Relaxed crystal structures

Eu2Y2Se5 (I4/mmm), relaxed in r2SCAN:
{"group": "I4/mmm", "cell": {"a": 3.948, "c": 31.722}, "sites": [["Eu", "4e", 0, 0, 0.4382], ["Y", "4e", 0, 0, 0.194], ["Se", "2a", 0, 0, 0], ["Se", "4e", 0, 0, 0.1093], ["Se", "4e", 0, 0, 0.2915]]}

Eu2Y2Se5 (Pbam), relaxed in r2SCAN:
{"group": "Pbam", "cell": {"a": 13.853, "b": 17.756, "c": 4.119}, "sites": [["Y", "2a", 0, 0, 0], ["Y", "2d", 0, 0.5, 0.5], ["Y", "4g", 0.9749, 0.291, 0], ["Eu", "4h", 0.2211, 0.1181, 0.5], ["Eu", "4g", 0.2609, 0.3685, 0], ["Se", "4g", 0.0735, 0.1529, 0], ["Se", "4g", 0.3747, 0.0582, 0], ["Se", "4h", 0.8645, 0.0358, 0.5], ["Se", "4h", 0.3466, 0.2554, 0.5], ["Se", "4h", 0.5952, 0.1434, 0.5]]}

Eu2Y2Se5 (C2/m), relaxed in r2SCAN:
{"group": "C2/m", "cell": {"a": 14.515, "b": 4.179, "c": 10.172, "beta": 120.31}, "sites": [["Se", "2a", 0, 0, 0], ["Y", "4i", 0.2021, 0, 0.3025], ["Eu", "4i", 0.4048, 0, 0.1219], ["Se", "4i", 0.6182, 0, 0.4011], ["Se", "4i", 0.7884, 0, 0.1986]]}

Eu2Y2Se5 (C2/m), relaxed in r2SCAN:
{"group": "C2/m", "cell": {"a": 7.256, "b": 12.683, "c": 17.133, "beta": 97.78}, "sites": [["Y", "4g", 0, 0.3319, 0], ["Se", "4i", 0.6857, 0, 0.0942], ["Se", "8j", 0.2051, 0.1736, 0.0966], ["Eu", "4i", 0.3995, 0, 0.2023], ["Eu", "8j", 0.3975, 0.3392, 0.202], ["Se", "4i", 0.1095, 0, 0.3098], ["Se", "8j", 0.0924, 0.3248, 0.3075], ["Y", "8j", 0.7987, 0.3369, 0.4048], ["Se", "2d", 0.5, 0, 0.5], ["Se", "4h", 0.5, 0.3186, 0.5]]}

Eu2Y2Se5 (C2/c), relaxed in r2SCAN:
{"group": "C2/c", "cell": {"a": 7.218, "b": 20.908, "c": 14.827, "beta": 108.86}, "sites": [["Eu", "4a", 0, 0, 0], ["Eu", "8f", 0.0035, 0.2004, -0.0006], ["Eu", "4e", 0, 0.6997, 0.25], ["Y", "4e", 0, 0.0985, 0.25], ["Y", "4e", 0, 0.3018, 0.25], ["Y", "4e", 0, 0.5011, 0.25], ["Y", "4e", 0, 0.9029, 0.25], ["Se", "8f", 0.7588, 0.0009, 0.138], ["Se", "8f", 0.7701, 0.2034, 0.133], ["Se", "8f", 0.7535, 0.4006, 0.1349], ["Se", "8f", 0.7478, 0.5972, 0.1325], ["Se", "8f", 0.7493, 0.8036, 0.1313]]}

Eu2Y2Se5 (C2/m), relaxed in r2SCAN:
{"group": "C2/m", "cell": {"a": 14.369, "b": 4.19, "c": 18.151, "beta": 102.41}, "sites": [["Eu", "2a", 0, 0, 0], ["Eu", "2d", 0.5, 0, 0.5], ["Eu", "4i", 0.3055, 0, 0.1085], ["Y", "4i", 0.5991, 0, 0.2054], ["Y", "4i", 0.2032, 0, 0.3981], ["Se", "4i", 0.6518, 0, 0.0547], ["Se", "4i", 0.2335, 0, 0.25], ["Se", "4i", 0.8435, 0, 0.4536], ["Se", "4i", 0.4308, 0, 0.646], ["Se", "4i", 0.0411, 0, 0.845]]}

Eu2Y2Se5 (Cmcm), relaxed in r2SCAN:
{"group": "Cmcm", "cell": {"a": 4.122, "b": 13.912, "c": 17.627}, "sites": [["Eu", "4a", 0, 0, 0], ["Y", "8f", 0, 0.2693, 0.1094], ["Eu", "4c", 0, 0.5151, 0.25], ["Se", "4c", 0, 0.1744, 0.25], ["Se", "8f", 0, 0.3547, 0.5484], ["Se", "8f", 0, 0.0992, 0.6486]]}

Eu2Y2Se5 (C2/m), relaxed in r2SCAN:
{"group": "C2/m", "cell": {"a": 14.363, "b": 4.193, "c": 71.041, "beta": 91.08}, "sites": [["Eu", "2a", 0, 0, 0], ["Eu", "4i", 0.2768, 0, 0.0261], ["Eu", "4i", 0.5539, 0, 0.0525], ["Eu", "4i", 0.8312, 0, 0.078], ["Eu", "4i", 0.1095, 0, 0.1057], ["Eu", "4i", 0.2053, 0, 0.2031], ["Eu", "4i", 0.3037, 0, 0.3021], ["Eu", "4i", 0.4019, 0, 0.4011], ["Eu", "2d", 0.5, 0, 0.5], ["Y", "4i", 0.3786, 0, 0.1297], ["Y", "4i", 0.9338, 0, 0.1778], ["Y", "4i", 0.4767, 0, 0.2287], ["Y", "4i", 0.0325, 0, 0.2766], ["Y", "4i", 0.5749, 0, 0.3276], ["Y", "4i", 0.1307, 0, 0.3756], ["Y", "4i", 0.6731, 0, 0.4266], ["Y", "4i", 0.2288, 0, 0.4745], ["Se", "4i", 0.6383, 0, 0.0131], ["Se", "4i", 0.9159, 0, 0.0391], ["Se", "4i", 0.1917, 0, 0.0655], ["Se", "4i", 0.4686, 0, 0.0922], ["Se", "4i", 0.7519, 0, 0.1169], ["Se", "4i", 1.0018, 0, 0.1409], ["Se", "4i", 0.311, 0, 0.1667], ["Se", "4i", 0.5603, 0, 0.1917], ["Se", "4i", 0.8503, 0, 0.2148], ["Se", "4i", 0.1003, 0, 0.2396], ["Se", "4i", 0.409, 0, 0.2657], ["Se", "4i", 0.6586, 0, 0.2906], ["Se", "4i", 0.9488, 0, 0.3137], ["Se", "4i", 0.1985, 0, 0.3386], ["Se", "4i", 0.5071, 0, 0.3646], ["Se", "4i", 0.7568, 0, 0.3895], ["Se", "4i", 0.047, 0, 0.4126], ["Se", "4i", 0.2966, 0, 0.4375], ["Se", "4i", 0.6053, 0, 0.4636], ["Se", "4i", 0.8549, 0, 0.4885]]}

Eu2Y2Se5 (P21/c), relaxed in r2SCAN:
{"group": "P2_1/c", "cell": {"a": 18.297, "b": 8.365, "c": 14.292, "beta": 103.13}, "sites": [["Eu", "4e", 0.0021, 0.1251, 0.2528], ["Eu", "4e", 0.1028, 0.1285, 0.5526], ["Eu", "4e", 0.2085, 0.6343, 0.8567], ["Eu", "4e", 0.4032, 0.1436, 0.4522], ["Y", "4e", 0.1036, 0.6213, 0.5511], ["Y", "4e", 0.3023, 0.1256, 0.1504], ["Y", "4e", 0.3014, 0.6253, 0.1564], ["Y", "4e", 0.4987, 0.125, 0.753], ["Se", "4e", 0.0439, 0.118, 0.906], ["Se", "4e", 0.0533, 0.6318, 0.9035], ["Se", "4e", 0.152, 0.6345, 0.1946], ["Se", "4e", 0.1545, 0.1134, 0.1965], ["Se", "4e", 0.2503, 0.6284, 0.5173], ["Se", "4e", 0.2561, 0.1181, 0.5129], ["Se", "4e", 0.3524, 0.1267, 0.7897], ["Se", "4e", 0.3545, 0.619, 0.7934], ["Se", "4e", 0.4488, 0.1269, 0.1144], ["Se", "4e", 0.4485, 0.6197, 0.11]]}
